Relaxed structures from a DFT study of Hf(NEt2)4 adsorbed on amorphous SiO2 with 4.1 Si-CH3 per nm²

They can include metastable forms and reference structures, such as a clean host or a free molecule. Learned potentials proposed many of the starting structures, and made any amorphous part.

A slab (C28H88HfN4O108Si58), relaxed in r2SCAN+rVV10 with the first 68 atoms held:
287
Lattice="16.9037 0 0 -0.0083 17.1644 0 0 0 35" pbc="T T F"
H 10.616 1.342 5
H 2.16 9.924 5
H 2.668 0.668 5.221
H 15.612 7.37 5.189
H 7.798 8.538 5.236
H 11.116 9.251 5.221
H 7.156 15.953 5.189
H 16.245 17.12 5.236
O 8.445 7.943 5.618
O 16.893 16.526 5.618
O 2.127 1.013 5.933
O 10.575 9.595 5.933
O 16.772 5.327 6.092
O 8.316 13.909 6.092
H 2.018 3.974 6.212
H 10.465 12.556 6.212
Si 10.798 1.415 6.449
Si 15.903 6.655 6.436
Si 2.342 9.997 6.449
Si 7.447 15.237 6.436
O 12.301 2.023 6.744
Si 9.534 8.569 6.654
O 3.845 10.605 6.744
Si 1.078 17.151 6.654
H 5.013 0.811 6.884
H 13.46 9.393 6.884
Si 1.007 4.649 7.027
Si 9.455 13.231 7.027
O 9.667 2.399 7.086
O 14.518 6.223 7.147
O 2.218 8.501 7.092
O 1.211 10.981 7.086
O 6.062 14.805 7.147
O 10.665 17.083 7.092
O 10.306 7.273 7.21
O 1.85 15.855 7.21
O 16.693 7.598 7.481
O 8.237 16.18 7.481
O 14.925 2.126 7.704
O 6.469 10.708 7.704
O 0.374 0.865 7.784
O 1.732 5.891 7.81
O 8.822 9.447 7.784
O 10.179 14.474 7.81
O 10.386 4.781 7.875
O 1.93 13.363 7.875
Si 13.327 1.973 8
O 0.263 3.551 7.951
Si 1.32 7.47 7.968
Si 4.871 10.555 8
O 8.71 12.133 7.951
Si 9.767 16.052 7.968
Si 16.445 2.143 8.301
Si 9.608 3.451 8.312
Si 10.825 6.255 8.346
Si 7.989 10.725 8.301
Si 1.152 12.034 8.312
Si 2.369 14.837 8.346
O 13.062 0.506 8.647
O 4.606 9.089 8.647
O 8.096 3.811 8.835
O 16.543 12.393 8.835
O 12.956 3.131 9.101
O 4.5 11.713 9.101
O 10.351 2.717 9.562
O 1.894 11.3 9.562
O 10.039 6.651 9.685
O 1.583 15.233 9.685
Si 5.173 0.887 8.335
Si 13.618 9.47 8.334
O 6.307 2.007 8.48
O 14.745 10.596 8.485
O 12.415 6.216 8.66
Si 14.002 6.534 8.669
O 3.958 14.799 8.658
Si 5.544 15.117 8.665
O 14.177 8.101 8.986
O 5.723 16.682 8.985
O 3.838 1.283 9.171
O 12.276 9.866 9.16
O 1.286 7.89 9.527
O 9.733 16.48 9.525
Si 7.011 2.903 9.595
Si 15.453 11.492 9.598
O 14.889 5.789 9.823
O 6.429 14.366 9.812
O 16.473 1.98 9.9
O 8.013 10.566 9.901
Si 13.229 0.085 10.203
Si 4.773 8.668 10.203
O 5.856 3.77 10.337
O 14.298 12.363 10.339
O 6.211 8.004 10.436
O 14.657 16.582 10.431
O 7.921 1.984 10.588
O 2.096 2.538 10.582
O 16.363 10.567 10.586
O 10.534 11.129 10.57
Si 3.281 1.433 10.688
Si 13.15 2.977 10.71
O 3.571 7.736 10.715
Si 11.717 10.024 10.674
Si 4.689 11.56 10.712
O 12.015 16.32 10.715
O 0.113 4.357 10.821
O 8.554 12.949 10.819
Si 9.482 2.35 10.919
Si 0.535 2.776 10.931
Si 1.022 10.926 10.918
Si 8.976 11.369 10.93
Si 15.481 4.877 11.032
Si 1.999 8.062 10.965
Si 7.016 13.463 11.025
Si 10.445 16.656 10.961
O 13.141 1.422 11.092
O 14.609 3.528 11.062
Si 10.099 7.368 11.129
O 4.678 10.005 11.093
O 6.148 12.111 11.066
Si 1.643 15.947 11.129
O 11.223 8.557 11.206
O 2.771 17.131 11.214
O 0.227 16.66 11.347
O 8.685 8.083 11.354
O 10.183 1.015 11.514
O 1.716 9.586 11.514
O 4.441 2.044 11.683
O 12.129 3.681 11.746
Si 7.144 7.867 11.745
O 12.874 10.64 11.669
O 3.666 12.263 11.747
Si 15.591 16.435 11.738
Si 5.218 3.484 11.807
O 9.386 3.67 11.85
Si 13.651 12.078 11.807
O 0.923 12.241 11.856
O 1.473 7.026 12.065
O 9.903 15.632 12.064
O 6.914 6.33 12.192
O 1.814 14.781 12.245
O 15.357 14.895 12.172
O 10.281 6.206 12.252
O 0.343 2.152 12.397
O 4.204 4.586 12.44
O 8.792 10.761 12.404
O 12.636 13.169 12.461
O 6.878 14.057 12.535
O 15.353 5.454 12.551
O 6.514 3.663 12.796
O 14.951 12.243 12.793
O 15.281 0.413 12.862
Si 9.729 4.83 12.933
O 6.823 9.025 12.853
Si 1.264 13.41 12.932
H 1.952 4.158 13.112
H 13.16 8.745 13.146
H 10.372 12.795 13.177
H 0.287 4.572 13.266
Si 6.919 5.172 13.324
H 8.719 13.263 13.263
Si 15.359 13.751 13.318
Si 12.188 3.571 13.407
Si 3.722 12.166 13.409
Si 16.163 1.66 13.496
Si 7.696 10.274 13.496
Si 1.72 6.524 13.608
Si 10.173 15.178 13.617
H 11.443 1.296 13.699
H 13.198 1.321 13.712
C 1.251 4.744 13.707
H 2.967 9.898 13.725
H 4.724 9.908 13.72
C 9.67 13.406 13.745
O 15.288 2.989 13.835
H 12.819 7.157 13.833
O 6.83 11.609 13.84
O 10.814 4.236 13.945
O 13.305 4.603 13.938
Si 14.916 4.586 13.903
O 8.43 5.112 13.866
O 2.347 12.826 13.948
O 4.83 13.21 13.931
Si 6.439 13.201 13.892
O 16.867 13.696 13.864
C 12.313 1.856 14.043
Si 4.242 5.173 14.003
O 3.327 6.511 13.999
C 13.259 8.134 14.042
Si 12.674 13.802 14.008
O 11.789 15.162 13.962
C 3.846 10.454 14.055
H 14.324 7.99 14.238
O 5.783 5.601 14.386
O 14.227 14.194 14.379
H 16.721 7.824 14.466
H 8.277 16.48 14.471
H 9.792 0.219 14.594
H 1.343 8.689 14.619
H 1.258 4.355 14.723
C 0.871 7.712 14.727
H 0.498 10.866 14.736
C 9.335 16.397 14.723
H 0.768 0.214 14.767
H 3.144 3.086 14.826
H 9.149 8.793 14.794
H 9.626 13.021 14.761
H 11.56 11.755 14.9
C 0.104 1.048 15.008
H 11.509 8.938 15.005
C 8.517 9.657 15.015
H 12.296 1.879 15.136
H 3.837 10.484 15.148
C 3.813 3.846 15.225
C 12.582 8.811 15.229
H 10.493 6.93 15.341
H 12.978 9.834 15.319
H 15.29 9.846 15.255
C 12.174 12.565 15.293
H 15.094 11.583 15.36
H 0.699 1.834 15.476
H 4.742 3.356 15.527
C 15.467 5.336 15.488
H 9.141 10.427 15.474
C 6.951 14.016 15.458
H 6.504 15.012 15.501
H 15.08 6.351 15.595
H 8.016 14.111 15.633
H 16.28 0.69 15.739
H 16.539 5.358 15.651
H 7.774 9.338 15.749
H 13.07 12.133 15.742
H 12.786 6.142 15.799
H 0.941 7.427 15.779
C 0.174 10.913 15.777
H 9.421 16.128 15.777
C 15.567 10.72 15.853
H 3.359 4.263 16.127
H 11.617 13.044 16.102
H 0.484 11.886 16.16
H 15.016 4.739 16.287
H 0.693 10.134 16.339
H 6.518 13.433 16.274
C 10.783 6.643 16.354
H 10.459 5.61 16.492
N 12.785 8.134 16.504
C 12.291 6.765 16.552
H 15.282 13.309 16.944
H 11.042 10.224 17.022
H 10.241 7.282 17.056
N 15.048 10.528 17.199
H 12.571 6.34 17.522
H 16.414 6.94 17.789
H 8.793 9.942 17.922
H 10.606 11.668 17.929
C 14.978 12.933 17.923
Hf 13.583 9.319 17.951
C 10.858 10.597 18.037
H 13.887 12.94 17.967
C 15.502 11.521 18.166
H 16.599 11.535 18.213
C 9.64 9.87 18.608
H 15.361 13.624 18.678
H 9.863 8.813 18.768
N 12.078 10.453 18.824
C 16.639 6.946 18.858
H 0.819 7.009 18.986
H 16.357 9.055 19.103
H 15.184 11.193 19.164
H 16.308 5.995 19.278
H 11.845 7.363 19.294
N 14.498 8.146 19.353
C 15.946 8.133 19.525
H 9.329 10.297 19.562
H 14.023 6.112 19.715
C 13.841 7.112 20.139
H 11.369 11.97 20.081
C 11.895 11.002 20.157
C 12.341 7.325 20.269
H 13.789 12 20.483
H 16.189 8.139 20.6
H 11.889 6.504 20.827
H 12.12 8.259 20.787
H 11.232 10.358 20.759
C 13.185 11.209 20.93
H 13.779 10.291 20.959
H 14.281 7.093 21.149
H 12.964 11.499 21.959

A slab (C28H88HfN4O108Si58), relaxed in r2SCAN+rVV10 with the first 68 atoms held:
287
Lattice="16.9037 0 0 -0.0083 17.1644 0 0 0 35" pbc="T T F"
H 10.616 1.342 5
H 2.16 9.924 5
H 2.668 0.668 5.221
H 15.612 7.37 5.189
H 7.798 8.538 5.236
H 11.116 9.251 5.221
H 7.156 15.953 5.189
H 16.245 17.12 5.236
O 8.445 7.943 5.618
O 16.893 16.526 5.618
O 2.127 1.013 5.933
O 10.575 9.595 5.933
O 16.772 5.327 6.092
O 8.316 13.909 6.092
H 2.018 3.974 6.212
H 10.465 12.556 6.212
Si 10.798 1.415 6.449
Si 15.903 6.655 6.436
Si 2.342 9.997 6.449
Si 7.447 15.237 6.436
O 12.301 2.023 6.744
Si 9.534 8.569 6.654
O 3.845 10.605 6.744
Si 1.078 17.151 6.654
H 5.013 0.811 6.884
H 13.46 9.393 6.884
Si 1.007 4.649 7.027
Si 9.455 13.231 7.027
O 9.667 2.399 7.086
O 14.518 6.223 7.147
O 2.218 8.501 7.092
O 1.211 10.981 7.086
O 6.062 14.805 7.147
O 10.665 17.083 7.092
O 10.306 7.273 7.21
O 1.85 15.855 7.21
O 16.693 7.598 7.481
O 8.237 16.18 7.481
O 14.925 2.126 7.704
O 6.469 10.708 7.704
O 0.374 0.865 7.784
O 1.732 5.891 7.81
O 8.822 9.447 7.784
O 10.179 14.474 7.81
O 10.386 4.781 7.875
O 1.93 13.363 7.875
Si 13.327 1.973 8
O 0.263 3.551 7.951
Si 1.32 7.47 7.968
Si 4.871 10.555 8
O 8.71 12.133 7.951
Si 9.767 16.052 7.968
Si 16.445 2.143 8.301
Si 9.608 3.451 8.312
Si 10.825 6.255 8.346
Si 7.989 10.725 8.301
Si 1.152 12.034 8.312
Si 2.369 14.837 8.346
O 13.062 0.506 8.647
O 4.606 9.089 8.647
O 8.096 3.811 8.835
O 16.543 12.393 8.835
O 12.956 3.131 9.101
O 4.5 11.713 9.101
O 10.351 2.717 9.562
O 1.894 11.3 9.562
O 10.039 6.651 9.685
O 1.583 15.233 9.685
Si 5.17 0.887 8.336
Si 13.62 9.469 8.335
O 6.3 2.013 8.481
O 14.751 10.592 8.481
O 12.414 6.216 8.658
Si 14.001 6.533 8.666
O 3.958 14.799 8.659
Si 5.546 15.116 8.667
O 14.179 8.099 8.986
O 5.724 16.683 8.985
O 3.836 1.282 9.174
O 12.285 9.867 9.171
O 1.289 7.889 9.528
O 9.734 16.474 9.525
Si 7.008 2.906 9.596
Si 15.457 11.487 9.596
O 14.886 5.779 9.812
O 6.431 14.367 9.818
O 16.477 1.984 9.902
O 8.017 10.563 9.9
Si 13.23 0.089 10.205
Si 4.776 8.67 10.202
O 5.856 3.771 10.345
O 14.304 12.355 10.34
O 6.218 8.016 10.427
O 14.663 16.6 10.443
O 7.918 1.979 10.583
O 2.094 2.536 10.589
O 16.366 10.562 10.584
O 10.541 11.122 10.583
Si 3.28 1.431 10.691
Si 13.146 2.979 10.71
O 3.575 7.735 10.716
Si 11.728 10.02 10.687
Si 4.689 11.561 10.711
O 12.021 16.317 10.714
O 0.111 4.364 10.822
O 8.558 12.942 10.819
Si 9.479 2.341 10.916
Si 0.534 2.783 10.936
Si 1.024 10.927 10.917
Si 8.981 11.361 10.932
Si 15.475 4.875 11.024
Si 2.004 8.067 10.963
Si 7.021 13.459 11.028
Si 10.449 16.642 10.961
O 13.126 1.426 11.095
O 14.609 3.521 11.065
Si 10.104 7.367 11.128
O 4.678 10.006 11.093
O 6.15 12.109 11.067
Si 1.643 15.945 11.131
O 11.229 8.552 11.212
O 2.774 17.127 11.215
O 8.688 8.076 11.36
O 0.232 16.668 11.358
O 10.172 1.001 11.513
O 1.724 9.591 11.512
O 4.439 2.044 11.687
O 12.123 3.692 11.738
Si 7.144 7.864 11.74
O 12.884 10.633 11.684
O 3.666 12.266 11.744
Si 5.211 3.485 11.813
O 9.377 3.66 11.849
Si 13.659 12.074 11.809
Si 15.595 16.457 11.753
O 0.921 12.244 11.852
O 1.477 7.041 12.073
O 9.924 15.601 12.056
O 10.289 6.198 12.239
O 6.894 6.324 12.169
O 1.814 14.778 12.246
O 15.357 14.919 12.194
O 0.339 2.183 12.411
O 8.787 10.748 12.401
O 12.643 13.175 12.444
O 4.195 4.585 12.45
O 15.33 5.469 12.532
O 6.891 14.043 12.544
O 6.508 3.664 12.804
O 14.952 12.252 12.801
O 15.285 0.445 12.869
Si 9.725 4.832 12.92
O 6.823 9.011 12.86
Si 1.263 13.406 12.933
H 1.917 4.206 13.191
H 10.384 12.741 13.156
H 0.261 4.656 13.302
Si 6.911 5.181 13.313
H 8.722 13.171 13.279
Si 15.36 13.762 13.327
Si 12.174 3.576 13.398
Si 3.724 12.162 13.405
Si 16.157 1.696 13.511
Si 7.702 10.257 13.501
H 11.449 1.29 13.616
Si 1.726 6.584 13.629
Si 10.161 15.12 13.606
H 2.997 9.882 13.691
H 4.75 9.916 13.71
C 9.682 13.344 13.732
H 13.198 1.335 13.773
C 1.218 4.815 13.765
O 8.425 5.14 13.844
O 15.29 3.031 13.861
O 10.798 4.236 13.94
O 13.279 4.617 13.933
Si 14.889 4.622 13.894
O 6.835 11.591 13.853
O 2.345 12.811 13.947
O 4.835 13.202 13.929
Si 6.445 13.185 13.897
O 16.869 13.695 13.867
C 12.282 1.86 14.029
Si 4.238 5.19 14.007
O 3.336 6.537 14.002
C 3.862 10.446 14.04
Si 12.681 13.767 14.006
O 11.765 15.106 14.004
O 5.782 5.617 14.38
O 14.222 14.195 14.387
H 8.241 16.423 14.385
H 16.752 7.931 14.452
H 9.76 0.141 14.577
H 1.376 8.793 14.608
H 8.419 2.283 14.7
C 0.899 7.818 14.724
H 9.204 8.79 14.748
C 9.285 16.325 14.687
H 0.742 0.243 14.803
H 1.198 4.441 14.787
H 11.573 11.69 14.845
H 9.671 12.973 14.755
H 3.094 3.144 14.882
C 0.084 1.085 15.031
C 8.548 9.626 15.006
H 12.169 1.888 15.115
H 3.84 10.466 15.132
C 3.813 3.877 15.243
C 12.254 12.445 15.233
C 15.391 5.483 15.437
H 14.995 6.5 15.413
H 0.682 1.869 15.5
H 4.737 3.35 15.497
H 9.153 10.399 15.483
H 13.18 11.947 15.527
C 6.96 13.99 15.468
H 6.556 15.004 15.504
H 16.454 5.533 15.643
H 9.839 2.065 15.728
C 8.82 2.463 15.7
H 7.823 9.261 15.736
H 8.027 14.039 15.657
H 9.32 16.056 15.744
H 16.251 0.74 15.76
H 8.885 3.547 15.827
H 0.957 7.545 15.779
H 11.747 5.682 15.897
H 11.814 12.87 16.139
H 3.427 4.312 16.168
H 10.989 7.244 16.204
H 14.901 4.968 16.266
H 8.804 6.32 16.251
H 6.493 13.426 16.278
H 11.243 0.089 16.572
H 7.887 0.739 16.557
C 11.63 6.473 16.638
H 13.004 0.167 16.652
H 6.925 2.202 16.692
C 7.958 1.815 16.767
H 13.653 2.305 16.76
H 12.606 6.925 16.829
H 12.935 3.895 16.863
H 7.228 4.496 16.964
C 12.099 0.023 17.245
H 6.533 6.102 17.155
C 8.683 6.067 17.316
C 13.148 2.996 17.453
C 7.317 5.434 17.515
H 12.127 16.175 17.657
N 9.766 5.221 17.775
N 11.887 2.442 17.915
C 11.024 5.935 17.932
H 8.719 7.025 17.863
N 8.482 2.06 18.099
H 15.061 3.731 18.192
H 7.641 16.539 18.223
C 11.975 1.052 18.364
Hf 10.089 3.308 18.413
H 11.758 5.258 18.408
C 14.114 3.35 18.584
H 7.136 5.22 18.571
H 10.904 6.768 18.647
H 11.068 0.82 18.941
H 6.644 1.558 18.986
H 12.806 0.924 19.074
C 7.721 1.363 19.126
H 14.344 2.477 19.196
H 13.681 4.111 19.237
C 7.942 17.016 19.158
H 8.999 16.794 19.325
H 7.365 16.555 19.963
H 7.992 1.776 20.101
N 10.159 3.402 20.441
H 8.264 4.282 20.429
H 9.857 6.158 20.634
H 12.021 2.544 20.782
C 9.123 4.186 21.106
H 10.347 0.777 21.309
C 11.122 2.799 21.35
C 9.578 5.583 21.518
C 10.6 1.543 22.046
H 8.741 3.645 21.983
H 8.782 6.116 22.043
H 11.44 3.526 22.111
H 10.444 5.538 22.182
H 9.703 1.75 22.632
H 11.352 1.133 22.724

A slab (C28H88HfN4O108Si58), relaxed in r2SCAN+rVV10 with the first 68 atoms held:
287
Lattice="16.9037 0 0 -0.0083 17.1644 0 0 0 35" pbc="T T F"
H 10.616 1.342 5
H 2.16 9.924 5
H 2.668 0.668 5.221
H 15.612 7.37 5.189
H 7.798 8.538 5.236
H 11.116 9.251 5.221
H 7.156 15.953 5.189
H 16.245 17.12 5.236
O 8.445 7.943 5.618
O 16.893 16.526 5.618
O 2.127 1.013 5.933
O 10.575 9.595 5.933
O 16.772 5.327 6.092
O 8.316 13.909 6.092
H 2.018 3.974 6.212
H 10.465 12.556 6.212
Si 10.798 1.415 6.449
Si 15.903 6.655 6.436
Si 2.342 9.997 6.449
Si 7.447 15.237 6.436
O 12.301 2.023 6.744
Si 9.534 8.569 6.654
O 3.845 10.605 6.744
Si 1.078 17.151 6.654
H 5.013 0.811 6.884
H 13.46 9.393 6.884
Si 1.007 4.649 7.027
Si 9.455 13.231 7.027
O 9.667 2.399 7.086
O 14.518 6.223 7.147
O 2.218 8.501 7.092
O 1.211 10.981 7.086
O 6.062 14.805 7.147
O 10.665 17.083 7.092
O 10.306 7.273 7.21
O 1.85 15.855 7.21
O 16.693 7.598 7.481
O 8.237 16.18 7.481
O 14.925 2.126 7.704
O 6.469 10.708 7.704
O 0.374 0.865 7.784
O 1.732 5.891 7.81
O 8.822 9.447 7.784
O 10.179 14.474 7.81
O 10.386 4.781 7.875
O 1.93 13.363 7.875
Si 13.327 1.973 8
O 0.263 3.551 7.951
Si 1.32 7.47 7.968
Si 4.871 10.555 8
O 8.71 12.133 7.951
Si 9.767 16.052 7.968
Si 16.445 2.143 8.301
Si 9.608 3.451 8.312
Si 10.825 6.255 8.346
Si 7.989 10.725 8.301
Si 1.152 12.034 8.312
Si 2.369 14.837 8.346
O 13.062 0.506 8.647
O 4.606 9.089 8.647
O 8.096 3.811 8.835
O 16.543 12.393 8.835
O 12.956 3.131 9.101
O 4.5 11.713 9.101
O 10.351 2.717 9.562
O 1.894 11.3 9.562
O 10.039 6.651 9.685
O 1.583 15.233 9.685
Si 5.171 0.887 8.336
Si 13.619 9.469 8.335
O 6.3 2.013 8.483
O 14.749 10.594 8.479
O 12.414 6.217 8.659
Si 14.001 6.534 8.666
O 3.958 14.799 8.658
Si 5.545 15.115 8.667
O 14.181 8.1 8.985
O 5.724 16.681 8.986
O 3.836 1.282 9.173
O 12.284 9.862 9.171
O 1.285 7.891 9.525
O 9.736 16.471 9.528
Si 7.008 2.907 9.597
Si 15.456 11.487 9.594
O 14.888 5.784 9.815
O 6.425 14.361 9.818
O 16.472 1.983 9.901
O 8.022 10.565 9.9
Si 13.232 0.087 10.203
Si 4.772 8.672 10.205
O 5.855 3.775 10.343
O 14.302 12.354 10.339
O 6.214 8.021 10.443
O 14.664 16.593 10.431
O 7.918 1.981 10.584
O 2.09 2.538 10.583
O 16.364 10.562 10.583
O 10.545 11.124 10.579
Si 3.279 1.437 10.689
Si 13.145 2.979 10.711
O 3.573 7.733 10.711
Si 11.727 10.015 10.687
Si 4.689 11.562 10.712
O 12.022 16.319 10.716
O 0.109 4.363 10.822
O 8.558 12.948 10.818
Si 9.479 2.346 10.917
Si 0.531 2.782 10.933
Si 1.023 10.922 10.915
Si 8.985 11.368 10.929
Si 15.476 4.879 11.027
Si 2.001 8.059 10.959
Si 7.018 13.453 11.028
Si 10.451 16.651 10.964
O 13.136 1.424 11.092
O 14.604 3.53 11.067
Si 10.098 7.364 11.131
O 4.663 10.008 11.095
O 6.156 12.097 11.065
Si 1.646 15.948 11.129
O 11.227 8.549 11.214
O 2.773 17.133 11.214
O 8.686 8.084 11.357
O 0.231 16.663 11.359
O 10.18 1.011 11.512
O 1.716 9.582 11.509
O 4.433 2.054 11.686
O 12.119 3.682 11.742
O 12.885 10.628 11.684
O 3.676 12.279 11.746
Si 15.592 16.45 11.743
Si 5.205 3.496 11.811
O 9.373 3.665 11.849
Si 7.145 7.875 11.752
Si 13.659 12.068 11.808
O 0.929 12.239 11.851
O 1.474 7.021 12.055
O 9.927 15.626 12.076
O 10.27 6.197 12.248
O 6.904 6.337 12.193
O 1.825 14.78 12.242
O 15.35 14.912 12.183
O 0.338 2.175 12.406
O 4.189 4.598 12.446
O 8.796 10.764 12.401
O 12.646 13.171 12.446
O 15.34 5.47 12.539
O 6.876 14.037 12.541
O 6.497 3.673 12.806
O 14.957 12.245 12.797
O 15.277 0.438 12.857
Si 9.715 4.826 12.932
O 6.832 9.026 12.87
Si 1.272 13.408 12.923
H 1.922 4.189 13.176
H 10.375 12.795 13.163
H 0.262 4.619 13.296
Si 6.906 5.183 13.328
H 8.718 13.236 13.289
Si 15.363 13.757 13.316
Si 12.176 3.582 13.404
Si 3.723 12.151 13.409
Si 16.151 1.686 13.501
Si 7.723 10.266 13.509
Si 1.708 6.566 13.613
H 2.995 9.864 13.56
Si 10.18 15.164 13.629
H 11.452 1.303 13.694
H 13.205 1.337 13.71
C 9.677 13.393 13.75
O 15.284 3.021 13.849
C 1.22 4.792 13.752
H 4.735 9.911 13.801
O 10.795 4.227 13.945
O 13.283 4.629 13.926
Si 14.892 4.615 13.893
O 8.417 5.116 13.866
O 6.865 11.6 13.88
O 2.349 12.822 13.946
Si 6.451 13.188 13.909
O 16.875 13.701 13.851
C 12.318 1.868 14.041
Si 4.226 5.195 14.006
O 3.314 6.538 14.005
C 3.805 10.429 14.024
O 4.842 13.173 13.954
Si 12.688 13.767 14.005
O 11.789 15.116 14.005
H 16.691 7.883 14.345
O 5.769 5.621 14.386
O 14.233 14.186 14.386
H 8.317 16.542 14.44
H 1.291 8.78 14.542
H 9.872 0.196 14.641
C 0.827 7.799 14.666
H 9.275 8.803 14.687
C 9.358 16.397 14.731
H 0.709 0.195 14.759
H 1.209 4.42 14.775
H 9.663 13.004 14.766
H 3.111 3.123 14.851
H 11.546 11.713 14.859
C 0.081 1.053 15.01
C 8.61 9.619 14.983
H 12.298 1.889 15.134
H 3.646 10.438 15.105
C 3.795 3.876 15.236
C 12.259 12.445 15.232
C 6.977 14.059 15.442
H 6.668 15.104 15.379
H 0.713 1.812 15.476
H 4.721 3.376 15.528
C 15.403 5.429 15.461
H 14.983 6.436 15.495
H 9.216 10.394 15.457
H 13.181 11.919 15.489
H 16.469 5.495 15.647
H 16.253 0.719 15.748
H 0.843 7.553 15.729
H 7.917 9.227 15.728
H 0.245 11.769 15.698
H 8.038 14.031 15.664
H 9.389 16.103 15.781
H 2.507 16.39 16.026
H 3.359 4.305 16.141
H 15.885 9.702 16.207
H 1.331 10.482 16.179
H 11.862 12.872 16.156
H 2.849 13.983 16.217
H 4.388 14.807 16.221
H 14.946 4.861 16.275
H 5.7 10.039 16.329
H 5.326 11.743 16.298
H 6.439 13.615 16.283
H 4.484 8.231 16.351
H 0.373 14.36 16.509
C 0.55 11.151 16.554
H 15.785 13.429 16.576
H 2.785 8.566 16.671
C 3.484 14.639 16.823
C 16.263 10.321 17.024
C 5.478 10.899 16.976
C 2.779 15.982 17.003
C 3.732 8.292 17.139
C 16.533 13.938 17.185
H 7.591 11.319 17.272
H 15.441 10.955 17.364
H 3.426 16.713 17.493
H 3.628 7.293 17.572
N 1.146 11.97 17.592
H 1.869 15.879 17.598
N 4.246 10.675 17.716
H 16.029 14.753 17.709
H 16.548 9.667 17.852
C 6.683 11.189 17.867
N 3.829 13.934 18.053
C 4.101 9.31 18.216
C 0.275 12.982 18.183
H 5.337 15.364 18.337
Hf 2.979 12.113 18.445
H 6.518 12.107 18.436
H 6.86 10.377 18.576
H 5.019 8.982 18.728
H 16.391 12.523 18.802
H 0.882 13.575 18.893
C 4.732 14.665 18.934
H 3.317 9.306 18.984
H 5.45 13.967 19.384
H 3.349 16.171 19.692
C 4.04 15.417 20.07
H 4.898 11.943 20.431
N 2.826 11.831 20.457
H 0.78 11.568 20.606
H 3.468 14.715 20.681
H 4.774 15.913 20.713
C 4.096 11.818 21.173
H 4.29 9.664 21.313
C 1.639 11.668 21.278
H 1.286 13.763 21.696
H 1.682 10.727 21.846
H 4.187 12.683 21.848
C 4.377 10.54 21.959
C 1.383 12.823 22.243
H 5.387 10.565 22.373
H 3.683 10.419 22.793
H 0.463 12.656 22.807
H 2.196 12.935 22.963
